Relaxed structures from a DFT study of interstitial H in BeO (P63mc)

They can include metastable forms, forms that only their symmetry keeps from distorting, and reference structures, such as a clean host or a free molecule. Many lattices were held, and may come from another functional. Learned potentials proposed many of the starting structures, and made any amorphous part.

A supercell with the defect (52 Be, 1 H and 52 O atoms, charge -1), relaxed in r2SCAN:
105
Lattice="2.6907 -9.321 0 -9.4176 2.3303 0 0 -4.6605 -8.7411" pbc="T T T"
Be -1.347 -10.114 -8.728
Be -2.69 -7.766 -8.711
Be -0.005 -7.765 -8.716
Be -4.052 -5.431 -8.728
Be -1.346 -5.44 -8.715
Be -8.057 -3.1 -8.731
O -0.001 -12.433 -7.096
O -6.723 -10.1 -7.097
O -4.028 -10.092 -7.092
O -1.345 -10.111 -7.072
O 1.346 -10.095 -7.097
O -5.379 -7.768 -7.093
O -2.695 -7.77 -7.06
O -0.001 -7.766 -7.069
O -6.727 -5.436 -7.096
O -4.051 -5.436 -7.073
O -1.347 -5.434 -7.069
O -8.059 -3.103 -7.076
O -5.385 -3.105 -7.094
Be 0 -10.879 -6.556
Be -6.725 -8.544 -6.564
Be 1.345 -8.536 -6.561
Be -6.724 -3.884 -6.554
Be -4.046 -3.887 -6.562
Be -1.345 -3.884 -6.554
Be -8.059 -1.554 -6.564
Be -2.687 -10.877 -6.547
Be -1.346 -8.552 -6.542
Be -4.039 -8.544 -6.542
Be -5.388 -6.218 -6.549
Be -2.696 -6.21 -6.542
Be 0.002 -6.207 -6.547
O 0.003 -10.875 -4.924
O -6.727 -8.545 -4.929
O -4.039 -8.547 -4.896
O -1.344 -8.545 -4.894
O 1.344 -8.518 -4.933
O -5.392 -6.223 -4.902
O -2.695 -6.211 -4.894
O -0.002 -6.202 -4.899
O -6.725 -3.885 -4.908
O -4.059 -3.897 -4.933
O -1.346 -3.881 -4.923
O -8.047 -1.562 -4.934
O -5.374 -1.557 -4.901
Be 1.346 -10.072 -4.402
Be -2.691 -7.767 -4.356
Be -0.003 -7.756 -4.366
Be -6.728 -5.436 -4.369
Be -4.046 -5.445 -4.367
Be -8.069 -3.106 -4.372
Be -5.383 -3.109 -4.369
Be -2.713 -3.12 -4.4
Be 0.023 -3.118 -4.402
Be -6.716 -0.779 -4.365
Be -1.327 -10.105 -4.339
Be -5.397 -7.78 -4.339
Be -1.349 -5.417 -4.339
O 1.347 -9.975 -2.817
O -2.798 -3.17 -2.814
O 0.107 -3.168 -2.816
O -5.393 -7.781 -2.71
O -2.69 -7.768 -2.715
O -0.009 -7.741 -2.72
O -4.056 -5.46 -2.721
O -6.721 -5.422 -2.722
O -1.351 -5.42 -2.71
O -8.061 -3.12 -2.723
O -5.398 -3.11 -2.722
O -6.698 -0.782 -2.72
O -4.018 -0.781 -2.709
Be -1.338 -8.562 -2.19
Be -4.055 -8.542 -2.19
Be 1.34 -8.514 -2.208
Be -5.394 -6.248 -2.189
Be -2.68 -6.199 -2.191
Be -0.022 -6.186 -2.19
Be -6.727 -3.884 -2.188
Be -4.06 -3.904 -2.207
Be -8.044 -1.564 -2.208
Be -5.346 -1.549 -2.189
Be -1.347 -3.68 -2.137
Be -2.514 -1.655 -2.138
Be -0.178 -1.657 -2.138
H -1.346 -2.33 -1.667
O -1.349 -8.539 -0.529
O 1.346 -8.547 -0.539
O -5.376 -6.208 -0.529
O -2.695 -6.219 -0.531
O 0.002 -6.219 -0.53
O -6.727 -3.883 -0.533
O -4.035 -3.881 -0.537
O -8.076 -1.552 -0.538
O -5.389 -1.554 -0.53
O 0.041 -1.528 -0.45
O -6.721 0.776 -0.532
O -1.348 -3.932 -0.448
O -2.734 -1.53 -0.448
Be -2.692 -7.766 -0.009
Be 0.002 -7.772 -0.008
Be -6.726 -5.441 -0.007
Be -4.031 -5.431 -0.007
Be 1.341 -5.435 -0.007
Be -5.378 -3.105 -0.006
Be -6.731 -0.776 -0.009

A supercell with the defect (52 Be, 1 H and 52 O atoms, charge -1), relaxed in HSE06:
105
Lattice="2.6907 -9.321 0 -9.4176 2.3303 0 0 -4.6605 -8.7411" pbc="T T T"
Be -1.347 -10.116 -8.727
Be -2.689 -7.766 -8.712
Be -0.006 -7.765 -8.717
Be -4.053 -5.43 -8.727
Be -1.346 -5.441 -8.716
Be -8.056 -3.099 -8.73
O -0.001 -12.433 -7.096
O -6.723 -10.1 -7.097
O -4.028 -10.092 -7.092
O -1.345 -10.111 -7.072
O 1.346 -10.095 -7.098
O -5.379 -7.768 -7.093
O -2.695 -7.77 -7.061
O -0.001 -7.766 -7.07
O -6.727 -5.436 -7.095
O -4.051 -5.436 -7.073
O -1.347 -5.434 -7.069
O -8.059 -3.103 -7.076
O -5.385 -3.105 -7.094
Be 0 -10.879 -6.557
Be -6.725 -8.544 -6.564
Be 1.345 -8.536 -6.562
Be -6.724 -3.884 -6.554
Be -4.046 -3.887 -6.562
Be -1.345 -3.884 -6.555
Be -8.059 -1.554 -6.564
Be -2.687 -10.877 -6.547
Be -1.346 -8.552 -6.543
Be -4.038 -8.544 -6.542
Be -5.388 -6.218 -6.549
Be -2.696 -6.21 -6.543
Be 0.002 -6.207 -6.547
O 0.002 -10.875 -4.924
O -6.727 -8.545 -4.929
O -4.039 -8.547 -4.897
O -1.344 -8.545 -4.894
O 1.344 -8.519 -4.932
O -5.391 -6.223 -4.902
O -2.695 -6.212 -4.895
O -0.002 -6.203 -4.9
O -6.725 -3.886 -4.908
O -4.058 -3.897 -4.932
O -1.346 -3.881 -4.923
O -8.047 -1.562 -4.933
O -5.374 -1.557 -4.901
Be 1.346 -10.073 -4.402
Be -2.691 -7.767 -4.357
Be -0.003 -7.756 -4.367
Be -6.728 -5.436 -4.369
Be -4.046 -5.445 -4.367
Be -8.069 -3.106 -4.372
Be -5.383 -3.109 -4.369
Be -2.712 -3.12 -4.4
Be 0.023 -3.118 -4.402
Be -6.716 -0.779 -4.365
Be -1.328 -10.105 -4.339
Be -5.397 -7.78 -4.339
Be -1.349 -5.418 -4.34
O 1.347 -9.977 -2.815
O -2.795 -3.169 -2.813
O 0.105 -3.167 -2.815
O -5.392 -7.78 -2.71
O -2.69 -7.768 -2.715
O -0.009 -7.741 -2.72
O -4.055 -5.459 -2.721
O -6.721 -5.422 -2.722
O -1.351 -5.421 -2.71
O -8.061 -3.119 -2.723
O -5.397 -3.11 -2.722
O -6.699 -0.782 -2.72
O -4.018 -0.781 -2.709
Be -1.339 -8.562 -2.19
Be -4.054 -8.542 -2.19
Be 1.341 -8.515 -2.207
Be -5.394 -6.247 -2.189
Be -2.68 -6.199 -2.191
Be -0.022 -6.187 -2.19
Be -6.727 -3.884 -2.188
Be -4.06 -3.903 -2.206
Be -8.044 -1.564 -2.207
Be -5.347 -1.549 -2.189
Be -1.347 -3.68 -2.137
Be -2.514 -1.655 -2.137
Be -0.178 -1.657 -2.137
H -1.346 -2.33 -1.658
O -1.35 -8.54 -0.529
O 1.346 -8.547 -0.539
O -5.376 -6.208 -0.529
O -2.695 -6.219 -0.531
O 0.002 -6.22 -0.53
O -6.727 -3.883 -0.533
O -4.035 -3.881 -0.537
O -8.076 -1.552 -0.538
O -5.389 -1.554 -0.53
O 0.042 -1.528 -0.451
O -6.721 0.776 -0.532
O -1.348 -3.932 -0.449
O -2.734 -1.53 -0.449
Be -2.692 -7.766 -0.008
Be 0.002 -7.772 -0.008
Be -6.726 -5.441 -0.007
Be -4.031 -5.431 -0.007
Be 1.341 -5.435 -0.007
Be -5.378 -3.105 -0.005
Be -6.731 -0.776 -0.009

A supercell with the defect (52 Be, 1 H and 52 O atoms, charge -1), relaxed in PBEsol:
105
Lattice="2.6907 -9.321 0 -9.4176 2.3303 0 0 -4.6605 -8.7411" pbc="T T T"
Be -1.347 -10.12 -8.725
Be -2.688 -7.765 -8.715
Be -0.008 -7.764 -8.721
Be -4.057 -5.428 -8.725
Be -1.346 -5.443 -8.72
Be -8.052 -3.097 -8.728
O -0.001 -12.433 -7.097
O -6.723 -10.1 -7.099
O -4.027 -10.092 -7.093
O -1.345 -10.112 -7.072
O 1.346 -10.095 -7.099
O -5.379 -7.768 -7.094
O -2.695 -7.77 -7.061
O -0.001 -7.766 -7.071
O -6.727 -5.436 -7.096
O -4.052 -5.436 -7.072
O -1.347 -5.434 -7.071
O -8.058 -3.103 -7.075
O -5.385 -3.104 -7.094
Be 0.001 -10.879 -6.558
Be -6.725 -8.544 -6.566
Be 1.344 -8.536 -6.563
Be -6.723 -3.884 -6.553
Be -4.046 -3.887 -6.563
Be -1.345 -3.884 -6.557
Be -8.059 -1.553 -6.564
Be -2.688 -10.877 -6.546
Be -1.346 -8.552 -6.544
Be -4.038 -8.544 -6.542
Be -5.389 -6.218 -6.548
Be -2.696 -6.21 -6.544
Be 0.002 -6.207 -6.549
O 0.003 -10.876 -4.925
O -6.727 -8.545 -4.931
O -4.04 -8.546 -4.896
O -1.344 -8.546 -4.895
O 1.343 -8.518 -4.933
O -5.392 -6.225 -4.902
O -2.694 -6.211 -4.895
O -0.003 -6.202 -4.9
O -6.725 -3.886 -4.907
O -4.059 -3.897 -4.933
O -1.345 -3.881 -4.925
O -8.046 -1.561 -4.934
O -5.373 -1.556 -4.9
Be 1.346 -10.074 -4.405
Be -2.691 -7.767 -4.357
Be -0.003 -7.756 -4.367
Be -6.729 -5.437 -4.368
Be -4.046 -5.445 -4.367
Be -8.069 -3.106 -4.371
Be -5.382 -3.109 -4.367
Be -2.711 -3.12 -4.402
Be 0.022 -3.118 -4.405
Be -6.716 -0.779 -4.364
Be -1.326 -10.105 -4.339
Be -5.398 -7.781 -4.339
Be -1.349 -5.417 -4.34
O 1.347 -9.976 -2.817
O -2.796 -3.169 -2.815
O 0.106 -3.167 -2.817
O -5.398 -7.785 -2.707
O -2.69 -7.768 -2.714
O -0.01 -7.739 -2.72
O -4.056 -5.461 -2.721
O -6.72 -5.422 -2.721
O -1.352 -5.414 -2.708
O -8.061 -3.119 -2.722
O -5.397 -3.109 -2.721
O -6.696 -0.782 -2.719
O -4.012 -0.784 -2.707
Be -1.338 -8.562 -2.189
Be -4.054 -8.543 -2.189
Be 1.34 -8.513 -2.206
Be -5.395 -6.248 -2.187
Be -2.681 -6.199 -2.19
Be -0.022 -6.185 -2.189
Be -6.727 -3.884 -2.186
Be -4.061 -3.905 -2.204
Be -8.043 -1.564 -2.205
Be -5.345 -1.55 -2.187
Be -1.347 -3.686 -2.139
Be -2.519 -1.652 -2.139
Be -0.172 -1.654 -2.139
H -1.346 -2.33 -1.645
O -1.35 -8.539 -0.53
O 1.346 -8.547 -0.54
O -5.375 -6.207 -0.529
O -2.695 -6.22 -0.532
O 0.002 -6.221 -0.531
O -6.727 -3.883 -0.533
O -4.034 -3.881 -0.538
O -8.077 -1.552 -0.539
O -5.391 -1.554 -0.53
O 0.045 -1.526 -0.45
O -6.72 0.776 -0.532
O -1.348 -3.936 -0.448
O -2.737 -1.528 -0.448
Be -2.692 -7.766 -0.007
Be 0.002 -7.774 -0.009
Be -6.726 -5.441 -0.008
Be -4.03 -5.43 -0.006
Be 1.341 -5.435 -0.008
Be -5.378 -3.105 -0.005
Be -6.732 -0.776 -0.008

A supercell with the defect (52 Be, 1 H and 52 O atoms, charge -1), relaxed in RPBE:
105
Lattice="2.6907 -9.321 0 -9.4176 2.3303 0 0 -4.6605 -8.7411" pbc="T T T"
Be -1.347 -10.119 -8.726
Be -2.688 -7.765 -8.715
Be -0.008 -7.764 -8.721
Be -4.056 -5.429 -8.726
Be -1.346 -5.443 -8.72
Be -8.053 -3.097 -8.729
O -0.001 -12.433 -7.097
O -6.723 -10.1 -7.099
O -4.027 -10.092 -7.093
O -1.345 -10.112 -7.072
O 1.346 -10.095 -7.099
O -5.379 -7.768 -7.094
O -2.695 -7.77 -7.061
O -0.002 -7.766 -7.071
O -6.727 -5.436 -7.096
O -4.052 -5.436 -7.072
O -1.347 -5.434 -7.071
O -8.058 -3.103 -7.076
O -5.385 -3.104 -7.094
Be 0.001 -10.879 -6.558
Be -6.725 -8.544 -6.566
Be 1.344 -8.536 -6.563
Be -6.723 -3.884 -6.553
Be -4.046 -3.887 -6.563
Be -1.345 -3.884 -6.557
Be -8.059 -1.553 -6.565
Be -2.688 -10.877 -6.546
Be -1.346 -8.552 -6.544
Be -4.038 -8.544 -6.542
Be -5.389 -6.218 -6.548
Be -2.696 -6.21 -6.544
Be 0.002 -6.207 -6.548
O 0.003 -10.876 -4.925
O -6.727 -8.545 -4.931
O -4.04 -8.546 -4.895
O -1.344 -8.546 -4.894
O 1.343 -8.518 -4.933
O -5.392 -6.225 -4.901
O -2.694 -6.211 -4.894
O -0.003 -6.202 -4.899
O -6.725 -3.886 -4.907
O -4.059 -3.898 -4.933
O -1.345 -3.88 -4.925
O -8.046 -1.561 -4.934
O -5.373 -1.556 -4.9
Be 1.346 -10.074 -4.404
Be -2.691 -7.767 -4.356
Be -0.003 -7.756 -4.366
Be -6.729 -5.437 -4.368
Be -4.046 -5.445 -4.366
Be -8.069 -3.106 -4.371
Be -5.382 -3.109 -4.368
Be -2.711 -3.119 -4.402
Be 0.022 -3.118 -4.405
Be -6.716 -0.779 -4.363
Be -1.326 -10.105 -4.339
Be -5.398 -7.781 -4.338
Be -1.349 -5.416 -4.339
O 1.346 -9.976 -2.816
O -2.796 -3.169 -2.814
O 0.106 -3.167 -2.816
O -5.399 -7.786 -2.707
O -2.69 -7.768 -2.714
O -0.011 -7.739 -2.719
O -4.056 -5.461 -2.72
O -6.72 -5.422 -2.721
O -1.352 -5.412 -2.707
O -8.061 -3.119 -2.722
O -5.398 -3.109 -2.721
O -6.696 -0.781 -2.719
O -4.011 -0.784 -2.706
Be -1.338 -8.562 -2.189
Be -4.055 -8.542 -2.19
Be 1.34 -8.513 -2.206
Be -5.396 -6.249 -2.188
Be -2.68 -6.199 -2.19
Be -0.022 -6.184 -2.189
Be -6.727 -3.884 -2.186
Be -4.061 -3.905 -2.204
Be -8.042 -1.564 -2.205
Be -5.344 -1.55 -2.188
Be -1.347 -3.682 -2.138
Be -2.516 -1.654 -2.138
Be -0.176 -1.656 -2.138
H -1.346 -2.33 -1.654
O -1.35 -8.539 -0.53
O 1.346 -8.548 -0.54
O -5.376 -6.207 -0.529
O -2.695 -6.22 -0.532
O 0.003 -6.221 -0.531
O -6.727 -3.883 -0.533
O -4.034 -3.881 -0.538
O -8.077 -1.551 -0.539
O -5.39 -1.554 -0.53
O 0.044 -1.527 -0.451
O -6.72 0.776 -0.532
O -1.348 -3.935 -0.449
O -2.736 -1.529 -0.449
Be -2.692 -7.766 -0.008
Be 0.002 -7.773 -0.009
Be -6.726 -5.441 -0.008
Be -4.03 -5.43 -0.006
Be 1.341 -5.435 -0.008
Be -5.377 -3.105 -0.005
Be -6.732 -0.776 -0.009
